Relaxed structures from a DFT study of an O vacancy near the interface of amorphous Al2O3 on amorphous InGa3Zn2O8

They can include metastable forms and reference structures, such as a clean host or a free molecule. Learned potentials proposed many of the starting structures, and made any amorphous part.

A reaction's end (Al52Ga30HIn10O157Zn20, charge +1), relaxed in r2SCAN:
270
Lattice="11 0 0 0 11 0 0 0 25.3497" pbc="T T T"
O 7.86 9.336 0.231
Ga 8.353 4.032 0.323
O 0.305 9.892 0.303
In 2.513 3.88 0.464
Zn 7.54 0.279 0.631
Zn 3.632 0.671 0.719
O 5.577 7.131 0.701
Ga 9.592 9.086 0.943
Ga 5.526 5.196 0.983
Ga 3.443 7.31 1.018
O 5.822 3.182 1.201
O 3.673 5.434 1.199
O 8.976 5.553 1.163
O 1.531 7.731 1.224
In 0.027 6.204 1.302
O 8.989 2.876 1.602
O 3.013 2.273 1.694
Zn 10.93 2.869 1.719
O 3.314 10.073 1.719
O 0.369 0.999 1.782
Zn 1.463 9.685 1.928
O 6.276 0.336 2.138
O 8.996 10.56 2.114
O 0.819 4.451 2.321
O 9.885 7.812 2.348
Ga 6.055 2.072 2.615
O 6.023 5.49 2.805
Zn 8.333 6.422 2.821
O 3.948 7.799 2.784
O 7.251 8.004 3.048
Ga 10.287 0.364 3.179
Zn 8.725 3.638 3.333
Ga 5.636 7.268 3.342
Ga 3.874 9.839 3.445
In 7.3 10.017 3.445
Ga 2.845 2 3.477
O 0.401 9.838 3.613
O 0.963 6.705 3.843
O 7.3 2.416 3.926
O 4.672 2.523 3.865
Zn 4.793 4.557 3.918
Ga 10.742 8.077 3.976
O 2.891 0.324 4.12
Ga 1.294 4.798 4.083
O 10.015 1.886 4.26
O 8.737 5.232 4.315
Zn 2.806 7.125 4.331
O 5.444 9.762 4.388
O 1.773 2.939 4.586
O 3.127 5.207 4.678
O 8.706 10.678 4.893
O 2.977 8.901 5.034
Zn 1.641 10.348 5.144
Ga 8.324 1.508 5.216
O 5.195 7.216 5.165
Ga 5.498 2.427 5.573
O 5.924 4.236 5.62
O 10.056 7.991 5.64
O 0.541 4.7 5.822
Zn 10.711 2.915 5.878
Ga 4.649 8.85 5.974
O 6.671 1.122 6.107
In 7.822 4.989 6.226
Zn 4.819 5.845 6.398
O 8.766 2.859 6.49
In 2.451 3.854 6.546
Zn 10.777 6.326 6.613
O 4.053 2.42 6.735
In 9.143 9.57 6.683
O 0.588 10.297 6.696
O 4.549 10.449 6.988
O 7.108 9.158 7.189
O 0.963 2.463 7.445
Ga 6.327 10.801 7.402
O 9.221 5.721 7.488
O 1.383 7.052 7.459
O 6.338 6.001 7.628
O 3.667 5.081 7.738
Zn 1.511 0.595 7.778
O 4.245 8.047 7.774
Ga 0.891 8.742 7.769
O 8.87 0.253 8.063
O 10.143 8.834 8.44
Ga 4.452 1.915 8.452
In 8.048 2.22 8.469
O 6.139 1.173 8.693
Zn 2.934 6.71 8.69
Ga 3.877 9.784 8.669
In 6.21 7.814 8.76
O 3.157 0.735 8.902
Ga 5.472 4.824 8.929
O 2.05 9.516 8.922
O 7.149 4 9.087
Ga 0.387 2.754 9.223
Zn 8.801 5.144 9.264
O 9.659 3.223 9.512
O 5.522 9.707 9.602
O 0.274 0.881 9.701
O 4.527 3.294 9.659
O 1.656 3.966 9.794
Ga 9.608 10.947 9.77
O 4.886 6.304 9.924
O 7.828 7.275 9.937
Ga 9.543 7.897 9.89
O 10.152 6.241 10.329
Zn 1.927 0.05 10.378
O 8.217 1.004 10.545
Zn 6.304 0.242 10.565
O 2.227 6.942 10.645
Ga 3.111 3.352 10.817
O 9.834 9.478 10.943
In 0.828 5.429 11.158
O 3.034 9.835 11.337
O 2.456 1.78 11.534
In 9.128 2.617 11.63
Zn 7.825 6.327 11.719
Ga 4.404 6.406 11.711
Ga 2.233 8.329 11.918
O 5.305 1.078 12.012
O 0.003 3.546 11.952
O 3.527 4.702 12.021
O 8.241 4.498 12.143
O 6.062 6.929 12.359
Zn 3.675 0.213 12.539
O 10.284 1.128 12.79
Ga 1.068 1.593 12.793
Ga 9.864 9.098 12.781
O 8.492 7.866 12.904
O 3.512 7.482 12.994
O 0.652 8.333 12.981
Ga 6.178 1.933 13.343
O 0.65 5.642 13.274
O 1.939 0.088 13.488
Ga 6.73 8.253 13.495
O 8.02 2.148 13.582
O 6.004 3.736 13.664
Al 0.04 4.065 13.672
O 6.563 10.056 13.708
Al 7.833 4.145 13.832
Zn 4.141 4.239 13.753
O 1.236 2.853 14.092
Al 0.733 7.052 14.265
O 9.73 10.065 14.337
Ga 9.442 0.994 14.531
O 9.541 4.021 14.595
O 7.532 5.645 14.805
Al 3.785 7.509 14.821
O 5.506 1.393 15.034
O 4.274 5.731 15.076
O 5.798 7.649 15.069
O 3.326 9.314 15.076
Al 1.96 10.486 15.122
Al 6.478 10.888 15.23
O 2.126 6.796 15.265
O 10.327 7.309 15.256
O 3.306 3.448 15.434
Al 5.963 5.781 15.706
O 8.082 0.401 15.839
Al 8.784 6.505 15.802
Al 9.954 9.016 15.78
O 10.498 1.932 15.922
Al 1.44 2.529 15.853
Al 2.608 5.141 15.888
O 2.263 0.955 16.035
Al 4.78 2.698 16.089
O 8.31 8.281 16.093
O 0.64 9.681 16.069
O 0.937 4.307 16.16
Al 9.799 3.614 16.412
O 5.734 9.877 16.438
O 5.818 4.111 16.524
Al 6.595 8.298 16.672
Al 4.073 9.427 16.684
O 9.218 5.252 16.943
O 4.149 7.726 17.027
O 8.118 2.881 17.082
O 6.764 6.486 17.198
Al 8.097 1.173 17.43
O 4.355 1.917 17.568
O 2.771 5.336 17.635
O 2.95 10.213 17.681
O 1.633 2.534 17.813
Al 6.987 3.997 17.844
Al 1.166 9.64 17.811
Al 2.752 1.033 17.913
Al 2.998 7.014 18.15
O 6.612 0.67 18.228
O 10.41 3.481 18.213
Al 1.288 4.363 18.189
O 1.532 7.982 18.262
O 10.326 9.136 18.291
O 6.918 8.71 18.407
O 9.439 0.796 18.514
O 0.982 0.23 18.634
Al 0.01 1.822 18.558
O 0.295 5.789 18.636
Al 9.641 5.119 18.789
Al 7.359 7.049 18.844
H 7.867 4.813 18.96
O 9.071 6.881 19.048
Al 10.868 7.489 18.981
Al 5.242 1.728 19.117
O 6.025 3.444 19.329
Al 6.488 10.233 19.331
Al 9.509 10.253 19.43
O 3.542 0.989 19.659
O 3.625 6.823 19.792
O 4.939 9.486 19.861
O 1.961 4.239 20.023
O 6.13 6.41 19.954
O 0.512 1.91 20.29
O 7.981 10.078 20.297
Al 1 0.169 20.517
O 5.97 0.909 20.528
Al 6.029 4.772 20.595
O 9.806 4.771 20.585
O 2.141 9.756 20.599
O 0.22 7.549 20.724
Al 5.033 7.838 20.678
Al 3.763 10.515 20.666
Al 2.981 5.497 20.754
O 10.457 10.378 20.874
Al 1.377 3.066 21.219
O 4.404 4.552 21.356
Al 0.079 5.856 21.475
Al 1.789 8.168 21.569
O 6.421 8.296 21.716
Al 6.839 1.52 21.88
O 1.852 6.24 21.881
O 3.667 8.195 21.908
Al 7.644 9.467 21.943
O 7.23 4.863 21.983
O 8.429 2.35 22.07
Al 8.967 4.282 22.073
O 1.092 0.412 22.31
O 2.735 2.497 22.286
O 0.402 3.981 22.359
O 3.988 10.972 22.446
Al 4.204 3.396 22.705
Al 10.688 10.208 22.668
O 5.75 2.541 22.835
O 9.805 5.984 22.769
O 9.165 9.064 22.796
O 6.952 10.947 22.782
Al 2.558 0.861 23.063
O 0.897 8.845 23.069
Al 6.647 5.761 23.435
O 5.03 6.265 23.388
Al 4.262 7.802 23.494
Al 9.314 7.456 23.586
Al 5.353 10.701 23.578
Al 8.948 1.877 23.718
O 10.113 0.57 23.986
O 9.364 3.679 24.008
Al 0.152 4.016 24.075
O 7.645 7.078 24.077
O 5.396 9.054 24.184
O 4.117 3.472 24.458
O 2.935 7.927 24.638
O 2.2 0.558 24.723
O 7.591 1.883 24.843
Al 5.791 2.585 24.771
O 6.729 4.58 24.826
Al 1.134 8.376 24.806
O 5.167 0.856 24.886
O 0.996 5.215 25.002
O 10.355 7.689 25.004
O 0.622 2.633 25.092
Al 6.642 8.163 25.104
Al 0.512 0.754 25.295

A reaction's end (Al52Ga30HIn10O157Zn20, charge +1), relaxed in r2SCAN:
270
Lattice="11 0 0 0 11 0 0 0 25.3497" pbc="T T T"
O 7.862 9.341 0.245
Ga 8.348 4.018 0.336
O 0.311 9.897 0.316
In 2.519 3.882 0.473
Zn 7.541 0.279 0.64
Zn 3.63 0.67 0.719
O 5.586 7.138 0.73
Ga 5.529 5.196 0.988
Ga 3.444 7.315 1.018
Ga 9.596 9.087 0.955
O 5.824 3.177 1.204
O 3.678 5.439 1.201
O 8.982 5.542 1.167
O 1.534 7.734 1.232
In 0.031 6.205 1.32
O 8.993 2.866 1.613
O 3.019 2.273 1.699
Zn 10.935 2.865 1.734
O 3.32 10.074 1.724
O 0.381 0.996 1.796
Zn 1.47 9.686 1.936
O 6.278 0.327 2.143
O 9.003 10.559 2.125
O 0.823 4.447 2.334
O 9.888 7.809 2.362
Ga 6.057 2.064 2.615
O 6.032 5.48 2.809
Zn 8.338 6.412 2.826
O 3.951 7.801 2.786
O 7.261 7.997 3.057
Ga 10.297 0.359 3.187
Zn 8.726 3.626 3.343
Ga 5.641 7.261 3.328
Ga 3.884 9.835 3.447
In 7.308 10.011 3.449
Ga 2.849 1.992 3.479
O 0.408 9.834 3.624
O 7.302 2.397 3.932
O 4.677 2.512 3.867
Zn 4.802 4.545 3.92
O 0.972 6.701 3.85
Ga 10.752 8.072 3.986
O 2.899 0.318 4.125
Ga 1.303 4.795 4.091
O 10.02 1.879 4.267
O 8.745 5.222 4.321
Zn 2.819 7.119 4.33
O 5.453 9.764 4.394
O 1.778 2.93 4.592
O 3.137 5.198 4.678
O 8.715 10.666 4.902
O 2.988 8.893 5.04
Zn 1.654 10.337 5.15
Ga 8.333 1.497 5.222
O 5.201 7.21 5.154
Ga 5.511 2.412 5.571
O 5.935 4.22 5.62
O 10.08 7.987 5.656
O 0.554 4.695 5.83
Zn 10.716 2.914 5.88
Ga 4.664 8.842 5.971
O 6.684 1.112 6.124
In 7.832 4.982 6.234
Zn 4.836 5.833 6.383
O 8.776 2.853 6.49
In 2.462 3.838 6.545
Zn 10.791 6.316 6.624
O 4.06 2.4 6.729
In 9.149 9.556 6.688
O 0.614 10.286 6.711
O 4.564 10.435 6.996
O 7.12 9.135 7.197
O 0.966 2.459 7.447
Ga 6.343 10.781 7.415
O 9.229 5.726 7.493
O 1.388 7.042 7.484
O 6.352 5.993 7.613
O 3.688 5.062 7.725
Zn 1.521 0.602 7.766
O 4.261 8.034 7.769
Ga 0.906 8.737 7.787
O 8.863 0.237 8.06
Ga 4.458 1.893 8.444
In 8.051 2.204 8.461
O 10.157 8.854 8.462
O 6.141 1.155 8.701
Zn 2.968 6.698 8.662
Ga 3.89 9.764 8.673
In 6.222 7.788 8.767
O 3.156 0.715 8.888
Ga 5.483 4.799 8.91
O 2.072 9.469 8.963
O 7.161 3.987 9.061
Ga 0.394 2.74 9.231
Zn 8.819 5.136 9.266
O 9.665 3.214 9.497
O 5.539 9.688 9.604
O 0.271 0.859 9.701
O 4.538 3.27 9.653
O 1.682 3.947 9.777
Ga 9.601 10.927 9.771
O 4.915 6.271 9.906
O 7.848 7.22 9.939
Ga 9.553 7.873 9.88
O 10.221 6.24 10.288
Zn 1.939 0.043 10.369
O 8.217 1 10.539
Zn 6.303 0.237 10.57
O 2.357 6.921 10.671
Ga 3.128 3.327 10.815
O 9.746 9.447 10.957
In 0.883 5.427 11.13
O 3.076 9.852 11.337
O 2.453 1.762 11.524
In 9.127 2.629 11.606
Zn 7.727 6.314 11.722
Ga 4.314 6.421 11.667
O 0.003 3.569 11.912
Ga 2.265 8.359 11.908
O 5.293 1.081 12.008
O 3.514 4.683 12.022
O 8.187 4.49 12.106
O 5.988 7.016 12.282
Zn 3.675 0.219 12.564
O 10.283 1.166 12.765
Ga 1.072 1.582 12.789
Ga 9.833 9.046 12.781
O 0.656 8.337 12.895
O 3.469 7.471 13.035
O 8.459 7.793 13.024
O 0.69 5.644 13.242
Ga 6.156 1.914 13.356
O 1.933 0.083 13.501
Ga 6.644 8.284 13.471
O 8.003 2.146 13.568
Al 0.062 4.07 13.628
O 5.974 3.714 13.672
O 6.544 10.089 13.701
Al 7.802 4.113 13.799
Zn 4.123 4.247 13.767
O 1.268 2.868 14.06
Al 0.806 7.079 14.186
O 9.752 10.094 14.283
Ga 9.432 1.009 14.496
O 9.542 4.038 14.518
O 7.463 5.643 14.721
Al 3.791 7.509 14.867
O 5.766 7.677 15.048
O 5.503 1.402 15.063
O 4.269 5.718 15.107
O 10.369 7.412 15.097
O 3.318 9.328 15.088
Al 1.96 10.499 15.145
Al 6.468 10.896 15.244
O 2.116 6.794 15.276
Al 8.792 6.642 15.396
O 3.292 3.452 15.476
Al 5.954 5.749 15.746
Al 9.967 9.072 15.735
O 8.094 0.376 15.825
Al 1.453 2.538 15.835
O 10.51 1.937 15.861
Al 2.58 5.142 15.899
O 2.265 0.968 16.047
O 8.319 8.315 15.985
Al 4.792 2.721 16.135
O 0.88 4.302 16.128
O 0.623 9.713 16.091
Al 9.845 3.624 16.342
O 5.725 9.88 16.452
O 5.845 4.106 16.607
O 9.289 5.426 16.647
Al 6.631 8.321 16.649
Al 4.061 9.426 16.702
O 8.148 2.893 16.978
O 4.083 7.716 17.004
O 6.717 6.566 17.151
H 8.492 5.365 17.257
Al 8.108 1.193 17.397
O 4.338 1.911 17.594
O 2.699 5.339 17.645
O 2.921 10.203 17.69
O 1.599 2.549 17.815
Al 1.135 9.625 17.842
Al 2.729 1.033 17.926
Al 7.067 3.964 17.972
O 6.629 0.69 18.226
O 10.36 3.499 18.177
Al 1.235 4.371 18.215
Al 2.958 7.014 18.155
O 1.477 7.952 18.271
O 10.302 9.121 18.325
O 6.969 8.708 18.392
O 9.433 0.806 18.504
O 0.964 0.238 18.64
Al 10.989 1.835 18.563
O 0.186 5.742 18.67
Al 7.328 6.988 18.813
Al 9.54 5.035 19.007
Al 10.815 7.452 19.012
Al 5.229 1.707 19.136
O 9.033 6.836 19.115
Al 6.497 10.222 19.313
O 6.04 3.391 19.409
Al 9.496 10.262 19.437
O 3.516 0.974 19.673
O 3.598 6.832 19.791
O 4.934 9.47 19.823
O 1.947 4.259 20.039
O 6.096 6.422 19.963
O 0.502 1.931 20.294
O 7.974 10.089 20.308
Al 0.998 0.179 20.519
O 5.946 0.854 20.533
Al 6.041 4.777 20.6
O 2.126 9.748 20.595
O 9.83 4.692 20.718
Al 5.028 7.843 20.672
Al 3.762 10.491 20.666
Al 2.983 5.507 20.772
O 0.212 7.504 20.754
O 10.451 10.392 20.878
Al 1.396 3.065 21.232
O 4.407 4.567 21.369
Al 0.114 5.825 21.567
Al 1.782 8.164 21.573
O 6.398 8.312 21.731
Al 6.822 1.505 21.868
O 1.883 6.26 21.922
O 3.669 8.215 21.903
Al 7.638 9.467 21.947
O 7.212 4.883 22.018
O 8.404 2.343 22.086
Al 8.912 4.267 22.159
O 1.092 0.418 22.31
O 2.763 2.473 22.271
O 0.515 4.014 22.413
O 3.99 10.952 22.45
Al 4.208 3.395 22.704
Al 10.686 10.209 22.669
O 5.747 2.531 22.835
O 9.813 5.971 22.835
O 9.162 9.062 22.799
O 6.958 10.95 22.797
Al 2.566 0.85 23.06
O 0.893 8.85 23.076
O 5.01 6.279 23.426
Al 6.626 5.782 23.46
Al 4.256 7.822 23.493
Al 9.309 7.463 23.607
Al 5.356 10.7 23.583
Al 8.934 1.852 23.722
O 10.114 0.563 23.992
O 9.37 3.659 24.003
Al 0.16 4.017 24.101
O 7.636 7.093 24.091
O 5.391 9.061 24.204
O 4.118 3.472 24.46
O 2.933 7.945 24.644
O 2.201 0.56 24.723
Al 5.786 2.581 24.773
O 6.732 4.586 24.837
Al 1.133 8.384 24.815
O 5.166 0.856 24.89
O 7.59 1.889 24.86
O 0.997 5.217 25.032
O 10.352 7.701 25.022
O 0.619 2.63 25.113
Al 6.638 8.174 25.123
Al 0.516 0.754 25.303

A reaction's end (Al52Ga30HIn10O157Zn20, charge +1), relaxed in HSE06:
270
Lattice="11 0 0 0 11 0 0 0 25.3497" pbc="T T T"
O 7.865 9.324 0.226
Ga 8.366 4.064 0.31
O 0.302 9.89 0.293
In 2.529 3.88 0.433
Zn 7.527 0.263 0.621
Zn 3.619 0.684 0.708
O 5.583 7.128 0.668
Ga 9.594 9.081 0.938
Ga 5.529 5.199 0.965
Ga 3.452 7.305 0.992
O 8.985 5.579 1.148
O 5.823 3.178 1.187
O 3.678 5.434 1.157
O 1.536 7.725 1.201
In 0.03 6.209 1.285
O 8.998 2.913 1.585
O 2.995 2.292 1.689
Zn 10.942 2.886 1.68
O 3.305 10.103 1.738
O 0.355 1.01 1.753
Zn 1.463 9.677 1.91
O 6.294 0.342 2.145
O 8.999 10.548 2.119
O 0.786 4.476 2.332
O 9.901 7.815 2.344
Ga 6.068 2.079 2.606
O 3.959 7.806 2.746
O 6.01 5.503 2.782
Zn 8.34 6.432 2.818
O 7.25 8.011 3.041
Ga 10.292 0.378 3.149
Zn 8.725 3.63 3.333
Ga 5.635 7.278 3.324
Ga 3.879 9.871 3.45
In 7.306 10.015 3.442
Ga 2.855 2.017 3.474
O 0.4 9.854 3.602
O 7.307 2.41 3.921
O 4.684 2.531 3.853
Zn 4.803 4.566 3.916
O 0.97 6.728 3.856
Ga 10.747 8.093 3.973
O 2.902 0.351 4.131
Ga 1.297 4.818 4.079
O 10.011 1.867 4.263
O 8.709 5.23 4.311
Zn 2.824 7.135 4.288
O 5.451 9.755 4.376
O 1.786 2.961 4.578
O 3.13 5.217 4.661
O 8.668 10.67 4.917
O 2.988 8.912 5.002
O 5.18 7.216 5.142
Zn 1.643 10.344 5.129
Ga 8.318 1.502 5.216
Ga 5.489 2.436 5.569
O 5.925 4.238 5.616
O 10.057 8.019 5.634
O 0.546 4.709 5.812
Zn 10.698 2.934 5.886
Ga 4.646 8.847 5.956
O 6.659 1.138 6.109
In 7.814 4.983 6.218
Zn 4.82 5.856 6.4
O 8.76 2.849 6.489
In 2.45 3.861 6.528
Zn 10.776 6.34 6.607
O 4.052 2.432 6.734
In 9.128 9.569 6.693
O 0.631 10.304 6.709
O 4.552 10.439 6.976
O 7.11 9.169 7.214
Ga 6.32 10.808 7.389
O 0.963 2.496 7.456
O 9.215 5.707 7.461
O 1.359 7.07 7.487
O 6.333 6.003 7.628
O 3.65 5.082 7.722
Zn 1.503 0.629 7.779
O 4.252 8.044 7.753
Ga 0.891 8.764 7.794
O 8.876 0.26 8.07
Ga 4.449 1.915 8.447
O 10.136 8.844 8.441
In 8.048 2.217 8.473
Ga 3.88 9.776 8.649
O 6.134 1.167 8.69
Zn 2.923 6.709 8.684
In 6.201 7.812 8.761
O 3.158 0.728 8.884
Ga 5.467 4.825 8.928
O 2.073 9.488 8.954
O 7.14 3.992 9.061
Ga 0.383 2.762 9.236
Zn 8.802 5.144 9.24
O 9.653 3.219 9.516
O 4.505 3.296 9.646
O 5.505 9.698 9.603
O 0.281 0.884 9.694
O 1.641 3.967 9.834
Ga 9.611 10.961 9.776
O 4.883 6.301 9.921
O 7.821 7.264 9.926
Ga 9.527 7.904 9.886
O 10.152 6.255 10.316
Zn 1.949 0.051 10.374
O 8.224 1.016 10.549
Zn 6.294 0.245 10.564
O 2.244 6.917 10.684
Ga 3.107 3.352 10.829
O 9.814 9.479 10.942
In 0.802 5.436 11.168
O 3.008 9.832 11.38
O 2.45 1.78 11.546
In 9.124 2.623 11.643
Zn 7.797 6.33 11.728
Ga 4.379 6.406 11.707
Ga 2.23 8.316 11.944
O 5.316 1.068 12.037
O 10.978 3.564 11.961
O 3.563 4.685 12.029
O 8.219 4.492 12.153
O 6.036 6.946 12.355
Zn 3.682 0.196 12.563
O 10.296 1.148 12.806
Ga 1.081 1.585 12.824
Ga 9.853 9.083 12.778
O 8.469 7.874 12.902
O 3.503 7.469 13.019
O 0.637 8.316 12.985
O 0.646 5.634 13.28
Ga 6.187 1.92 13.368
O 1.948 0.096 13.528
Ga 6.711 8.253 13.502
O 8.026 2.139 13.586
O 6.015 3.717 13.702
Al 0.03 4.061 13.677
O 6.549 10.05 13.738
Al 7.833 4.141 13.845
Zn 4.162 4.245 13.769
O 1.233 2.862 14.104
Al 0.728 7.039 14.271
O 9.728 10.065 14.325
Ga 9.44 0.998 14.533
O 9.537 4.021 14.607
O 7.531 5.641 14.819
Al 3.776 7.497 14.846
O 5.511 1.387 15.055
O 4.275 5.727 15.099
O 5.801 7.642 15.083
O 3.319 9.304 15.092
O 10.316 7.302 15.249
Al 1.96 10.482 15.154
O 2.119 6.776 15.272
Al 6.476 10.881 15.256
O 3.311 3.446 15.444
Al 5.965 5.779 15.721
O 8.084 0.399 15.846
Al 8.775 6.501 15.82
Al 9.952 9.009 15.753
O 10.492 1.935 15.925
Al 1.43 2.529 15.867
Al 2.61 5.129 15.902
O 2.251 0.958 16.055
Al 4.781 2.698 16.103
O 8.319 8.282 16.103
O 0.625 9.676 16.081
O 0.938 4.301 16.179
Al 9.8 3.611 16.423
O 5.819 4.111 16.545
O 5.729 9.865 16.456
Al 6.604 8.293 16.678
Al 4.069 9.412 16.695
O 9.224 5.248 16.953
O 4.133 7.711 17.024
O 8.123 2.878 17.097
O 6.779 6.488 17.2
Al 8.105 1.17 17.436
O 4.355 1.911 17.577
O 2.765 5.329 17.646
O 2.936 10.205 17.673
O 1.631 2.53 17.825
Al 1.153 9.633 17.824
Al 2.749 1.027 17.919
Al 6.988 3.984 17.858
O 6.619 0.664 18.232
O 10.414 3.479 18.222
Al 1.283 4.358 18.194
Al 2.988 7.006 18.154
O 1.528 7.976 18.271
O 10.336 9.132 18.326
O 6.92 8.699 18.414
O 9.447 0.795 18.517
O 0.983 0.227 18.642
Al 0.015 1.821 18.567
O 0.298 5.785 18.656
Al 9.647 5.118 18.795
Al 7.364 7.041 18.848
H 7.857 4.819 18.969
Al 10.868 7.485 18.996
Al 5.245 1.714 19.119
O 9.075 6.873 19.053
O 6.03 3.433 19.339
Al 6.492 10.226 19.332
Al 9.518 10.259 19.439
O 3.547 0.973 19.658
O 3.632 6.817 19.789
O 4.939 9.481 19.852
O 1.967 4.237 20.027
O 6.134 6.405 19.956
O 0.522 1.907 20.295
O 7.987 10.078 20.293
Al 1.002 0.166 20.52
O 5.976 0.902 20.527
Al 6.031 4.768 20.594
O 9.802 4.766 20.59
O 2.137 9.751 20.601
O 0.218 7.541 20.735
Al 5.037 7.837 20.67
Al 3.761 10.501 20.663
Al 2.987 5.495 20.753
O 10.457 10.389 20.882
Al 1.387 3.064 21.217
O 4.407 4.545 21.354
Al 0.087 5.844 21.471
Al 1.788 8.162 21.567
O 6.422 8.305 21.701
Al 6.846 1.515 21.875
O 1.859 6.241 21.873
O 3.669 8.199 21.896
Al 7.647 9.468 21.936
O 7.229 4.86 21.982
O 8.429 2.352 22.07
Al 8.964 4.284 22.073
O 1.096 0.407 22.31
O 2.741 2.49 22.282
O 0.417 3.987 22.351
O 3.99 10.969 22.439
Al 4.213 3.381 22.694
Al 10.692 10.207 22.667
O 5.756 2.531 22.83
O 9.813 5.976 22.769
O 9.167 9.063 22.789
O 6.957 10.946 22.775
Al 2.562 0.855 23.054
O 0.896 8.843 23.064
Al 6.647 5.765 23.427
O 5.037 6.278 23.367
Al 4.27 7.812 23.481
Al 9.324 7.456 23.573
Al 5.358 10.706 23.564
Al 8.947 1.878 23.714
O 10.113 0.573 23.976
O 9.367 3.678 24
Al 0.155 4.016 24.06
O 7.652 7.081 24.054
O 5.405 9.06 24.169
O 4.126 3.465 24.443
O 2.943 7.939 24.626
O 2.197 0.558 24.712
O 7.591 1.87 24.833
Al 5.799 2.573 24.763
O 6.737 4.591 24.824
Al 1.135 8.379 24.797
O 5.165 0.85 24.879
O 0.999 5.197 25.006
O 10.36 7.691 24.992
O 0.628 2.632 25.068
Al 6.649 8.16 25.081
Al 0.509 0.755 25.274
